Relaxed structures from a DFT study of these cases:
- a 2-atom Ir cluster on TiN(111), with a full layer of O in the places of the next N
- a single Ir adatom on TiN(111), with a full layer of O in the places of the next N
- a 3-atom Ir cluster on TiN(111), with a full layer of O in the places of the next N
- a 4-atom Ir cluster on TiN(111), with a full layer of O in the places of the next N
- a 5-atom Ir cluster on TiN(111), with a full layer of O in the places of the next N
- a 6-atom Ir cluster on TiN(111), with a full layer of O in the places of the next N

They can include metastable forms and reference structures, such as a clean host or a free molecule. Learned potentials proposed many of the starting structures, and made any amorphous part.

A slab (Ir2N36O24Ti48, net moment 1 μB), relaxed in r2SCAN+rVV10 with the first 48 atoms held:
110
Lattice="10.3475 0 0 -5.1737 8.9612 0 0 0 27.7" pbc="T T F"
O 1.725 0 2
O 6.898 0 2
O -0.862 1.494 2
O 4.311 1.494 2
O 1.725 2.987 2
O 6.898 2.987 2
O -0.862 4.481 2
O 4.311 4.481 2
O -3.449 5.974 2
O 1.725 5.974 2
O -0.862 7.468 2
O 4.311 7.468 2
Ti 3.449 0 2.95
Ti 8.623 0 2.95
Ti 0.862 1.494 2.95
Ti 6.036 1.494 2.95
Ti -1.725 2.987 2.95
Ti 3.449 2.987 2.95
Ti 0.862 4.481 2.95
Ti 6.036 4.481 2.95
Ti -1.725 5.974 2.95
Ti 3.449 5.974 2.95
Ti -4.312 7.468 2.95
Ti 0.862 7.468 2.95
N 0 0 4.17
N 5.174 0 4.17
N 2.587 1.494 4.17
N 7.761 1.494 4.17
N 0 2.987 4.17
N 5.174 2.987 4.17
N -2.587 4.481 4.17
N 2.587 4.481 4.17
N 0 5.974 4.17
N 5.174 5.974 4.17
N -2.587 7.468 4.17
N 2.587 7.468 4.17
Ti 1.725 0 5.389
Ti 6.898 0 5.389
Ti -0.862 1.494 5.389
Ti 4.311 1.494 5.389
Ti 1.725 2.987 5.389
Ti 6.898 2.987 5.389
Ti -0.862 4.481 5.389
Ti 4.311 4.481 5.389
Ti -3.449 5.974 5.389
Ti 1.725 5.974 5.389
Ti -0.862 7.468 5.389
Ti 4.311 7.468 5.389
N 3.43 0.009 6.594
N 8.638 0.015 6.623
N 0.849 1.494 6.617
N 6.027 1.494 6.601
N -1.71 2.973 6.623
N 3.43 2.979 6.594
N 0.856 4.466 6.609
N 6.044 4.474 6.599
N -1.713 5.948 6.596
N 3.461 6 6.596
N -4.318 7.483 6.609
N 0.87 7.475 6.599
Ti 2.606 4.517 7.736
Ti -2.567 7.431 7.736
Ti 7.725 1.494 7.81
Ti 5.135 2.994 7.765
Ti 7.772 4.454 7.824
Ti 0.02 5.977 7.774
Ti 5.194 5.972 7.774
Ti 2.599 7.495 7.823
Ti -0.039 8.955 7.765
Ti 0.012 0.029 7.894
Ti 2.538 1.494 7.872
Ti 0.012 2.959 7.894
N 4.263 1.494 9.013
N 6.879 2.993 9.036
N 1.771 3.063 8.984
N 4.314 4.492 9.023
N -3.428 5.948 9.018
N 1.746 6.001 9.018
N -0.859 7.457 9.023
N -3.402 8.886 8.984
N 1.706 8.956 9.036
N 9.394 1.494 9.113
N -0.855 4.46 9.073
N 4.319 7.489 9.073
Ti 5.927 1.494 10.158
Ti 0.927 4.495 10.198
Ti -4.247 7.454 10.197
Ti 3.36 0.018 10.264
Ti 3.361 2.972 10.262
Ti 6.065 4.422 10.343
Ti -1.668 5.953 10.281
Ti 3.506 5.996 10.282
Ti 0.89 7.527 10.343
Ti 8.783 0.092 10.523
Ti -1.564 2.896 10.522
O 7.487 1.494 11.243
O 5.141 3.008 11.177
O 2.625 4.509 11.195
O 7.757 4.475 11.209
O 5.199 5.926 11.181
O 0.026 6.022 11.181
O -2.549 7.44 11.195
O 2.583 7.474 11.209
O -0.033 8.941 11.177
O 2.658 1.494 11.315
O 0.194 3.146 11.285
O -4.979 8.804 11.285
Ti 0.826 1.494 12.137
Ir 8.761 1.494 12.741
Ir 0.312 1.492 14.254

A slab (Ir2N36O24Ti48, net moment 0.9 μB), relaxed in RPBE with the first 48 atoms held:
110
Lattice="10.3475 0 0 -5.1737 8.9612 0 0 0 27.7" pbc="T T F"
O 1.725 0 2
O 6.898 0 2
O -0.862 1.494 2
O 4.311 1.494 2
O 1.725 2.987 2
O 6.898 2.987 2
O -0.862 4.481 2
O 4.311 4.481 2
O -3.449 5.974 2
O 1.725 5.974 2
O -0.862 7.468 2
O 4.311 7.468 2
Ti 3.449 0 2.95
Ti 8.623 0 2.95
Ti 0.862 1.494 2.95
Ti 6.036 1.494 2.95
Ti -1.725 2.987 2.95
Ti 3.449 2.987 2.95
Ti 0.862 4.481 2.95
Ti 6.036 4.481 2.95
Ti -1.725 5.974 2.95
Ti 3.449 5.974 2.95
Ti -4.312 7.468 2.95
Ti 0.862 7.468 2.95
N 0 0 4.17
N 5.174 0 4.17
N 2.587 1.494 4.17
N 7.761 1.494 4.17
N 0 2.987 4.17
N 5.174 2.987 4.17
N -2.587 4.481 4.17
N 2.587 4.481 4.17
N 0 5.974 4.17
N 5.174 5.974 4.17
N -2.587 7.468 4.17
N 2.587 7.468 4.17
Ti 1.725 0 5.389
Ti 6.898 0 5.389
Ti -0.862 1.494 5.389
Ti 4.311 1.494 5.389
Ti 1.725 2.987 5.389
Ti 6.898 2.987 5.389
Ti -0.862 4.481 5.389
Ti 4.311 4.481 5.389
Ti -3.449 5.974 5.389
Ti 1.725 5.974 5.389
Ti -0.862 7.468 5.389
Ti 4.311 7.468 5.389
N 3.451 0.008 6.634
N 0.879 1.515 6.629
N 6.04 1.486 6.633
N 8.614 2.99 6.633
N 0.878 4.483 6.643
N -1.752 5.971 6.629
N 3.456 5.962 6.648
N 0.878 7.455 6.627
N 6.026 7.455 6.641
N 3.453 8.942 6.627
N 3.456 3.006 6.655
N 6.017 4.484 6.655
Ti 0.024 0.036 7.792
Ti 7.785 1.462 7.823
Ti -0.012 3.005 7.831
Ti -0.043 5.973 7.792
Ti -2.6 7.485 7.833
Ti 0.016 8.924 7.824
Ti 2.605 1.519 7.884
Ti 5.195 2.95 7.86
Ti 7.732 4.477 7.882
Ti 2.611 7.426 7.925
Ti 2.614 4.503 7.951
Ti 5.143 5.966 7.952
N 1.736 0.028 9.094
N -0.853 1.502 9.097
N 4.315 1.48 9.114
N 6.911 2.978 9.113
N -0.891 4.484 9.093
N 1.647 5.978 9.059
N -0.875 7.465 9.097
N 4.348 7.535 9.06
N 1.747 8.921 9.092
N 1.746 3.005 9.151
N 4.35 4.412 9.191
N 6.873 5.965 9.151
Ti 6.083 1.414 10.249
Ti 0.832 4.53 10.285
Ti -4.339 7.518 10.291
Ti 3.489 0.051 10.44
Ti 0.854 1.546 10.383
Ti 8.56 2.983 10.446
Ti -1.765 6.011 10.382
Ti 0.938 7.402 10.367
Ti 3.473 8.873 10.356
Ti 3.446 3.184 10.626
Ti 5.872 4.586 10.603
O 0.004 0.045 11.321
O 2.591 1.49 11.338
O 7.797 1.476 11.304
O -0.049 2.982 11.308
O -2.583 4.475 11.339
O -0.039 5.994 11.319
O -2.556 7.509 11.309
O -0.001 8.921 11.303
O 5.314 2.757 11.395
O 2.357 4.583 11.424
O 5.205 6.221 11.427
O 2.552 7.53 11.454
Ti 3.469 5.937 12.36
Ir 4.678 3.832 12.929
Ir 3.693 5.427 14.505

A slab (Ir2N36O24Ti48, net moment 2.3 μB), relaxed in PBEsol with the first 48 atoms held:
110
Lattice="10.3475 0 0 -5.1737 8.9612 0 0 0 27.7" pbc="T T F"
O 1.725 0 2
O 6.898 0 2
O -0.862 1.494 2
O 4.311 1.494 2
O 1.725 2.987 2
O 6.898 2.987 2
O -0.862 4.481 2
O 4.311 4.481 2
O -3.449 5.974 2
O 1.725 5.974 2
O -0.862 7.468 2
O 4.311 7.468 2
Ti 3.449 0 2.95
Ti 8.623 0 2.95
Ti 0.862 1.494 2.95
Ti 6.036 1.494 2.95
Ti -1.725 2.987 2.95
Ti 3.449 2.987 2.95
Ti 0.862 4.481 2.95
Ti 6.036 4.481 2.95
Ti -1.725 5.974 2.95
Ti 3.449 5.974 2.95
Ti -4.312 7.468 2.95
Ti 0.862 7.468 2.95
N 0 0 4.17
N 5.174 0 4.17
N 2.587 1.494 4.17
N 7.761 1.494 4.17
N 0 2.987 4.17
N 5.174 2.987 4.17
N -2.587 4.481 4.17
N 2.587 4.481 4.17
N 0 5.974 4.17
N 5.174 5.974 4.17
N -2.587 7.468 4.17
N 2.587 7.468 4.17
Ti 1.725 0 5.389
Ti 6.898 0 5.389
Ti -0.862 1.494 5.389
Ti 4.311 1.494 5.389
Ti 1.725 2.987 5.389
Ti 6.898 2.987 5.389
Ti -0.862 4.481 5.389
Ti 4.311 4.481 5.389
Ti -3.449 5.974 5.389
Ti 1.725 5.974 5.389
Ti -0.862 7.468 5.389
Ti 4.311 7.468 5.389
N 3.45 0.003 6.586
N 0.869 1.501 6.587
N 6.032 1.501 6.593
N 3.456 2.993 6.602
N 8.613 2.993 6.585
N 0.871 4.48 6.595
N 6.023 4.48 6.605
N -1.734 5.971 6.59
N 3.455 5.966 6.602
N 0.869 7.458 6.582
N 6.031 7.458 6.594
N 3.452 8.955 6.582
Ti 0.004 0.008 7.76
Ti 2.595 1.497 7.792
Ti 7.773 1.484 7.755
Ti -0.019 2.987 7.76
Ti 5.172 2.986 7.826
Ti 2.594 4.472 7.818
Ti 7.745 4.48 7.804
Ti -0.008 5.976 7.761
Ti 5.176 5.969 7.833
Ti -2.588 7.476 7.774
Ti 2.591 7.463 7.79
Ti 0.008 8.941 7.752
N 1.745 0.033 8.985
N -0.858 1.501 8.995
N 4.308 1.501 9.021
N 1.732 2.985 9.021
N 6.893 2.998 9.029
N -0.888 4.481 8.993
N 1.737 5.977 9.022
N 6.887 5.959 9.041
N -0.861 7.467 9
N 4.304 7.46 9.02
N 1.74 8.931 8.981
N 4.315 4.468 9.129
Ti 6.094 1.412 10.139
Ti 3.493 0.023 10.231
Ti 0.874 1.532 10.232
Ti 8.585 2.968 10.242
Ti 0.784 4.478 10.208
Ti -1.769 5.986 10.236
Ti -4.247 7.571 10.172
Ti 3.485 8.96 10.217
Ti 0.86 7.439 10.252
Ti 3.476 3.033 10.447
Ti 6.007 4.476 10.407
Ti 3.44 5.967 10.357
O 0.006 0.037 11.162
O 2.584 1.471 11.191
O 7.793 1.47 11.157
O -0.022 2.981 11.159
O -2.548 4.471 11.199
O 2.401 4.479 11.152
O -0.022 5.979 11.159
O 5.265 6.215 11.24
O -2.561 7.494 11.161
O 2.558 7.544 11.21
O 0.011 8.913 11.156
O 5.286 2.657 11.31
Ir 4.713 3.942 12.629
Ir 4.107 6.124 12.873

A slab (Ir2N36O24Ti48, net moment 3.9 μB), relaxed in RPBE with the first 48 atoms held:
110
Lattice="10.3475 0 0 -5.1737 8.9612 0 0 0 27.7" pbc="T T F"
O 1.725 0 2
O 6.898 0 2
O -0.862 1.494 2
O 4.311 1.494 2
O 1.725 2.987 2
O 6.898 2.987 2
O -0.862 4.481 2
O 4.311 4.481 2
O -3.449 5.974 2
O 1.725 5.974 2
O -0.862 7.468 2
O 4.311 7.468 2
Ti 3.449 0 2.95
Ti 8.623 0 2.95
Ti 0.862 1.494 2.95
Ti 6.036 1.494 2.95
Ti -1.725 2.987 2.95
Ti 3.449 2.987 2.95
Ti 0.862 4.481 2.95
Ti 6.036 4.481 2.95
Ti -1.725 5.974 2.95
Ti 3.449 5.974 2.95
Ti -4.312 7.468 2.95
Ti 0.862 7.468 2.95
N 0 0 4.17
N 5.174 0 4.17
N 2.587 1.494 4.17
N 7.761 1.494 4.17
N 0 2.987 4.17
N 5.174 2.987 4.17
N -2.587 4.481 4.17
N 2.587 4.481 4.17
N 0 5.974 4.17
N 5.174 5.974 4.17
N -2.587 7.468 4.17
N 2.587 7.468 4.17
Ti 1.725 0 5.389
Ti 6.898 0 5.389
Ti -0.862 1.494 5.389
Ti 4.311 1.494 5.389
Ti 1.725 2.987 5.389
Ti 6.898 2.987 5.389
Ti -0.862 4.481 5.389
Ti 4.311 4.481 5.389
Ti -3.449 5.974 5.389
Ti 1.725 5.974 5.389
Ti -0.862 7.468 5.389
Ti 4.311 7.468 5.389
N 3.453 0.002 6.644
N 8.619 0.003 6.644
N 0.86 1.494 6.627
N 6.037 1.494 6.638
N 3.453 2.986 6.644
N 8.619 2.984 6.644
N 0.861 4.479 6.637
N 6.035 4.479 6.645
N -1.724 5.975 6.628
N 3.45 5.973 6.628
N -4.313 7.47 6.637
N 0.862 7.469 6.645
Ti 0.003 0.015 7.871
Ti 5.187 0.021 7.888
Ti 2.568 1.494 7.852
Ti 7.737 1.494 7.897
Ti 0.003 2.973 7.871
Ti 5.187 2.967 7.888
Ti -2.578 4.492 7.855
Ti 2.592 4.493 7.862
Ti -0.014 5.97 7.867
Ti 5.16 5.979 7.867
Ti -2.581 7.455 7.861
Ti 2.596 7.456 7.855
N 1.719 0.004 9.122
N -0.853 1.494 9.124
N 1.719 2.983 9.122
N -0.861 4.494 9.121
N 4.305 4.49 9.118
N -3.441 5.975 9.122
N 1.733 5.973 9.122
N -0.869 7.458 9.118
N 4.313 7.455 9.121
N 6.883 0.029 9.168
N 4.332 1.494 9.157
N 6.883 2.959 9.168
Ti 3.428 0.007 10.33
Ti -1.703 3.023 10.303
Ti 3.428 2.981 10.33
Ti 6.05 4.492 10.329
Ti 0.876 7.457 10.33
Ti 3.471 8.925 10.303
Ti 0.851 1.494 10.44
Ti 0.863 4.481 10.378
Ti -1.723 5.978 10.445
Ti 3.451 5.97 10.446
Ti -4.311 7.467 10.378
Ti 6.022 1.494 10.762
O 2.579 1.494 11.341
O -2.586 4.491 11.347
O 2.584 4.491 11.348
O -0.008 5.966 11.347
O 5.166 5.983 11.347
O -2.59 7.458 11.348
O 2.587 7.458 11.347
O 0.018 -0.001 11.352
O 0.018 2.988 11.352
O 5.137 3.051 11.368
O -0.037 8.897 11.368
O 7.872 1.494 11.463
Ir 6.942 1.491 13.339
Ir 5.505 1.486 15.076

A slab (Ir2N36O24Ti48, net moment 3.6 μB), relaxed in PBEsol with the first 48 atoms held:
110
Lattice="10.3475 0 0 -5.1737 8.9612 0 0 0 27.7" pbc="T T F"
O 1.725 0 2
O 6.898 0 2
O -0.862 1.494 2
O 4.311 1.494 2
O 1.725 2.987 2
O 6.898 2.987 2
O -0.862 4.481 2
O 4.311 4.481 2
O -3.449 5.974 2
O 1.725 5.974 2
O -0.862 7.468 2
O 4.311 7.468 2
Ti 3.449 0 2.95
Ti 8.623 0 2.95
Ti 0.862 1.494 2.95
Ti 6.036 1.494 2.95
Ti -1.725 2.987 2.95
Ti 3.449 2.987 2.95
Ti 0.862 4.481 2.95
Ti 6.036 4.481 2.95
Ti -1.725 5.974 2.95
Ti 3.449 5.974 2.95
Ti -4.312 7.468 2.95
Ti 0.862 7.468 2.95
N 0 0 4.17
N 5.174 0 4.17
N 2.587 1.494 4.17
N 7.761 1.494 4.17
N 0 2.987 4.17
N 5.174 2.987 4.17
N -2.587 4.481 4.17
N 2.587 4.481 4.17
N 0 5.974 4.17
N 5.174 5.974 4.17
N -2.587 7.468 4.17
N 2.587 7.468 4.17
Ti 1.725 0 5.389
Ti 6.898 0 5.389
Ti -0.862 1.494 5.389
Ti 4.311 1.494 5.389
Ti 1.725 2.987 5.389
Ti 6.898 2.987 5.389
Ti -0.862 4.481 5.389
Ti 4.311 4.481 5.389
Ti -3.449 5.974 5.389
Ti 1.725 5.974 5.389
Ti -0.862 7.468 5.389
Ti 4.311 7.468 5.389
N 3.454 0.002 6.596
N 8.618 0.004 6.594
N 0.861 1.494 6.586
N 6.037 1.494 6.598
N 3.454 2.985 6.596
N 8.618 2.983 6.594
N 0.861 4.478 6.588
N 6.034 4.479 6.596
N -1.725 5.974 6.587
N 3.449 5.975 6.587
N -4.314 7.471 6.588
N 0.86 7.469 6.596
Ti -0.002 0.006 7.789
Ti 5.18 0.01 7.807
Ti 2.575 1.494 7.775
Ti 7.749 1.494 7.817
Ti -0.002 2.981 7.789
Ti 5.18 2.977 7.807
Ti -2.584 4.483 7.781
Ti 2.585 4.487 7.777
Ti -0.007 5.967 7.784
Ti 5.167 5.982 7.785
Ti -2.589 7.462 7.777
Ti 2.589 7.465 7.781
N 1.724 0 9.013
N -0.853 1.494 9.016
N 4.325 1.494 9.046
N 1.724 2.987 9.013
N -0.857 4.491 9.011
N 4.305 4.488 9.009
N -3.446 5.976 9.012
N 1.727 5.972 9.012
N -0.869 7.46 9.008
N 4.316 7.458 9.012
N 6.885 0.021 9.053
N 6.885 2.966 9.052
Ti 3.439 0.007 10.233
Ti -1.702 3.021 10.189
Ti 3.44 2.98 10.233
Ti 6.052 4.488 10.227
Ti 0.879 7.459 10.227
Ti 3.472 8.928 10.189
Ti 0.846 1.494 10.265
Ti 0.864 4.481 10.251
Ti -1.719 5.978 10.263
Ti 3.455 5.97 10.264
Ti -4.31 7.467 10.251
Ti 6.033 1.493 10.452
O 2.58 1.494 11.174
O 0.022 2.991 11.18
O 5.129 3.069 11.182
O -2.589 4.494 11.177
O 2.582 4.489 11.174
O -0.006 5.964 11.175
O 5.168 5.984 11.175
O -2.592 7.459 11.174
O 2.585 7.455 11.177
O -0.047 8.878 11.18
O -5.151 8.958 11.18
O 7.897 1.495 11.277
Ir 6.769 1.486 12.959
Ir 5.179 1.448 14.511

A slab (Ir3N36O24Ti48, net moment 2 μB), relaxed in r2SCAN+rVV10 with the first 48 atoms held:
111
Lattice="10.3475 0 0 -5.1737 8.9612 0 0 0 27.7" pbc="T T F"
O 1.725 0 2
O 6.898 0 2
O -0.862 1.494 2
O 4.311 1.494 2
O 1.725 2.987 2
O 6.898 2.987 2
O -0.862 4.481 2
O 4.311 4.481 2
O -3.449 5.974 2
O 1.725 5.974 2
O -0.862 7.468 2
O 4.311 7.468 2
Ti 3.449 0 2.95
Ti 8.623 0 2.95
Ti 0.862 1.494 2.95
Ti 6.036 1.494 2.95
Ti -1.725 2.987 2.95
Ti 3.449 2.987 2.95
Ti 0.862 4.481 2.95
Ti 6.036 4.481 2.95
Ti -1.725 5.974 2.95
Ti 3.449 5.974 2.95
Ti -4.312 7.468 2.95
Ti 0.862 7.468 2.95
N 0 0 4.17
N 5.174 0 4.17
N 2.587 1.494 4.17
N 7.761 1.494 4.17
N 0 2.987 4.17
N 5.174 2.987 4.17
N -2.587 4.481 4.17
N 2.587 4.481 4.17
N 0 5.974 4.17
N 5.174 5.974 4.17
N -2.587 7.468 4.17
N 2.587 7.468 4.17
Ti 1.725 0 5.389
Ti 6.898 0 5.389
Ti -0.862 1.494 5.389
Ti 4.311 1.494 5.389
Ti 1.725 2.987 5.389
Ti 6.898 2.987 5.389
Ti -0.862 4.481 5.389
Ti 4.311 4.481 5.389
Ti -3.449 5.974 5.389
Ti 1.725 5.974 5.389
Ti -0.862 7.468 5.389
Ti 4.311 7.468 5.389
N 0.86 1.49 6.612
N 6.036 1.479 6.605
N 3.454 2.99 6.595
N 8.62 2.977 6.598
N 0.861 4.495 6.595
N 6.032 4.481 6.61
N -1.737 5.975 6.603
N 3.457 5.989 6.615
N 0.863 7.469 6.605
N 6.03 7.47 6.62
N -1.735 8.951 6.604
N 3.455 8.955 6.618
Ti 2.6 1.494 7.783
Ti 7.757 1.487 7.819
Ti -0.004 3.01 7.767
Ti 5.175 2.966 7.794
Ti 2.58 4.475 7.776
Ti 7.764 4.463 7.787
Ti -0.022 5.984 7.801
Ti 5.182 5.974 7.838
Ti -2.598 7.46 7.847
Ti 2.568 7.477 7.825
Ti -0.026 8.942 7.806
Ti 5.171 8.959 7.848
N -0.869 1.515 9.018
N 4.321 1.491 9.038
N 1.744 3.017 9.003
N 6.909 2.972 9.04
N -0.864 4.469 9.032
N 4.302 4.466 9.027
N 1.715 5.969 9.038
N 6.881 5.995 9.092
N -0.866 7.462 9.054
N 4.307 7.484 9.114
N -3.453 8.941 9.082
N 1.748 8.941 9.084
Ti 3.46 0.026 10.241
Ti 0.948 1.581 10.222
Ti 6.108 4.415 10.238
Ti 6.059 1.451 10.288
Ti -1.691 2.949 10.279
Ti 3.505 3.005 10.292
Ti 0.864 4.507 10.289
Ti -1.733 5.947 10.25
Ti 3.429 5.958 10.288
Ti 0.799 7.46 10.283
Ti -4.336 7.519 10.542
Ti 3.476 8.844 10.514
O 0.031 0.292 11.143
O 5.172 0 11.23
O 2.609 1.533 11.204
O 7.771 1.476 11.23
O 0.01 3.021 11.192
O 5.184 2.955 11.207
O 2.561 4.435 11.203
O 7.771 4.443 11.214
O 5.147 5.768 11.247
O -0.009 5.941 11.219
O -2.476 7.441 11.372
O 2.407 7.392 11.374
Ir 4.269 7.141 12.416
Ir -3.732 7.658 13.037
Ir 4.835 8.548 14.28

A slab (Ir3N36O24Ti48, net moment 2.9 μB), relaxed in r2SCAN+rVV10 with the first 48 atoms held:
111
Lattice="10.3475 0 0 -5.1737 8.9612 0 0 0 27.7" pbc="T T F"
O 1.725 0 2
O 6.898 0 2
O -0.862 1.494 2
O 4.311 1.494 2
O 1.725 2.987 2
O 6.898 2.987 2
O -0.862 4.481 2
O 4.311 4.481 2
O -3.449 5.974 2
O 1.725 5.974 2
O -0.862 7.468 2
O 4.311 7.468 2
Ti 3.449 0 2.95
Ti 8.623 0 2.95
Ti 0.862 1.494 2.95
Ti 6.036 1.494 2.95
Ti -1.725 2.987 2.95
Ti 3.449 2.987 2.95
Ti 0.862 4.481 2.95
Ti 6.036 4.481 2.95
Ti -1.725 5.974 2.95
Ti 3.449 5.974 2.95
Ti -4.312 7.468 2.95
Ti 0.862 7.468 2.95
N 0 0 4.17
N 5.174 0 4.17
N 2.587 1.494 4.17
N 7.761 1.494 4.17
N 0 2.987 4.17
N 5.174 2.987 4.17
N -2.587 4.481 4.17
N 2.587 4.481 4.17
N 0 5.974 4.17
N 5.174 5.974 4.17
N -2.587 7.468 4.17
N 2.587 7.468 4.17
Ti 1.725 0 5.389
Ti 6.898 0 5.389
Ti -0.862 1.494 5.389
Ti 4.311 1.494 5.389
Ti 1.725 2.987 5.389
Ti 6.898 2.987 5.389
Ti -0.862 4.481 5.389
Ti 4.311 4.481 5.389
Ti -3.449 5.974 5.389
Ti 1.725 5.974 5.389
Ti -0.862 7.468 5.389
Ti 4.311 7.468 5.389
N 3.447 0.007 6.604
N 8.628 0.005 6.595
N 0.869 1.505 6.613
N 6.037 1.494 6.605
N -1.718 2.988 6.604
N 3.445 2.989 6.617
N 0.866 4.478 6.617
N 6.029 4.476 6.602
N -1.725 5.975 6.605
N 3.444 5.965 6.616
N -4.31 7.474 6.595
N 0.862 7.46 6.602
Ti 0.003 0.005 7.81
Ti 2.592 1.502 7.843
Ti 7.772 1.492 7.81
Ti 0.005 2.995 7.843
Ti 5.17 2.987 7.829
Ti 7.751 4.473 7.787
Ti 0.002 5.971 7.829
Ti 5.191 5.982 7.778
Ti -2.594 7.477 7.81
Ti 2.585 7.486 7.778
Ti -0.001 8.949 7.787
Ti 2.578 4.465 7.856
N 9.472 1.485 9.043
N 6.88 2.991 9.031
N 6.896 5.97 9.039
N -0.85 7.454 9.031
N 4.322 7.487 9.027
N -3.45 8.946 9.043
N 1.723 8.957 9.039
N 4.297 1.511 9.077
N 1.737 3.009 9.148
N -0.84 4.477 9.077
N 4.319 4.477 9.058
N 1.717 5.979 9.058
Ti 0.837 1.45 10.197
Ti 8.544 2.989 10.221
Ti 3.484 6.035 10.231
Ti -1.683 8.894 10.222
Ti 8.625 0.033 10.312
Ti 6.02 1.481 10.261
Ti 6.029 4.497 10.281
Ti -1.728 5.954 10.261
Ti -4.284 7.486 10.312
Ti 0.88 7.469 10.28
Ti 3.432 2.979 10.509
Ti 0.864 4.462 10.509
O 7.742 1.479 11.215
O 5.234 2.982 11.244
O 7.753 4.484 11.22
O 2.671 4.627 11.175
O -0.034 6.024 11.244
O 5.186 5.99 11.207
O -2.59 7.444 11.215
O 2.594 7.486 11.207
O 5.155 8.929 11.231
O 0.006 8.957 11.22
O 2.594 1.322 11.296
O -0.152 2.907 11.296
Ir 2.815 2.4 12.989
Ir 0.671 3.638 12.989
Ir 2.473 4.284 14.327

A slab (Ir3N36O24Ti48, net moment 2 μB), relaxed in r2SCAN+rVV10 with the first 48 atoms held:
111
Lattice="10.3475 0 0 -5.1737 8.9612 0 0 0 27.7" pbc="T T F"
O 1.725 0 2
O 6.898 0 2
O -0.862 1.494 2
O 4.311 1.494 2
O 1.725 2.987 2
O 6.898 2.987 2
O -0.862 4.481 2
O 4.311 4.481 2
O -3.449 5.974 2
O 1.725 5.974 2
O -0.862 7.468 2
O 4.311 7.468 2
Ti 3.449 0 2.95
Ti 8.623 0 2.95
Ti 0.862 1.494 2.95
Ti 6.036 1.494 2.95
Ti -1.725 2.987 2.95
Ti 3.449 2.987 2.95
Ti 0.862 4.481 2.95
Ti 6.036 4.481 2.95
Ti -1.725 5.974 2.95
Ti 3.449 5.974 2.95
Ti -4.312 7.468 2.95
Ti 0.862 7.468 2.95
N 0 0 4.17
N 5.174 0 4.17
N 2.587 1.494 4.17
N 7.761 1.494 4.17
N 0 2.987 4.17
N 5.174 2.987 4.17
N -2.587 4.481 4.17
N 2.587 4.481 4.17
N 0 5.974 4.17
N 5.174 5.974 4.17
N -2.587 7.468 4.17
N 2.587 7.468 4.17
Ti 1.725 0 5.389
Ti 6.898 0 5.389
Ti -0.862 1.494 5.389
Ti 4.311 1.494 5.389
Ti 1.725 2.987 5.389
Ti 6.898 2.987 5.389
Ti -0.862 4.481 5.389
Ti 4.311 4.481 5.389
Ti -3.449 5.974 5.389
Ti 1.725 5.974 5.389
Ti -0.862 7.468 5.389
Ti 4.311 7.468 5.389
N 0.863 1.479 6.605
N 6.033 1.49 6.612
N -1.72 2.99 6.594
N 3.446 2.976 6.598
N 0.858 4.481 6.611
N 6.035 4.495 6.594
N -1.716 5.989 6.615
N 3.436 5.975 6.604
N -4.311 7.468 6.604
N 0.857 7.469 6.62
N -1.719 8.955 6.618
N 3.438 8.951 6.603
Ti 2.583 1.487 7.819
Ti 7.776 1.495 7.783
Ti 0 2.965 7.795
Ti 5.169 3.009 7.766
Ti 2.591 4.462 7.79
Ti 7.754 4.474 7.774
Ti 0.009 5.974 7.837
Ti 5.152 5.984 7.801
Ti -2.608 7.477 7.826
Ti 2.573 7.46 7.848
Ti 5.147 8.941 7.805
Ti -0.003 8.958 7.849
N -0.853 1.492 9.038
N 4.306 1.515 9.019
N 1.735 2.972 9.04
N 6.918 3.016 9.001
N -0.872 4.465 9.027
N 4.31 4.468 9.032
N 6.888 5.969 9.036
N 1.706 5.995 9.094
N -0.868 7.485 9.115
N 4.308 7.462 9.053
N -3.426 8.94 9.084
N 1.721 8.941 9.082
Ti 8.634 0.027 10.239
Ti 6.12 1.578 10.219
Ti 0.936 4.415 10.239
Ti 3.442 5.949 10.247
Ti 0.887 1.451 10.279
Ti 3.485 2.948 10.284
Ti -1.668 3.005 10.302
Ti 6.035 4.508 10.284
Ti -1.745 5.957 10.283
Ti 5.973 7.463 10.287
Ti 0.839 7.516 10.546
Ti -1.696 8.843 10.519
O 5.207 0.291 11.147
O 2.599 1.475 11.23
O 7.783 1.534 11.204
O 0.008 2.955 11.207
O 5.184 3.02 11.192
O 2.598 4.442 11.214
O 7.735 4.435 11.202
O -0.03 5.767 11.246
O 5.166 5.941 11.218
O 5.173 8.96 11.229
O -2.766 7.39 11.374
O 2.701 7.441 11.371
Ir -0.905 7.139 12.419
Ir 1.445 7.65 13.036
Ir -0.332 8.536 14.288
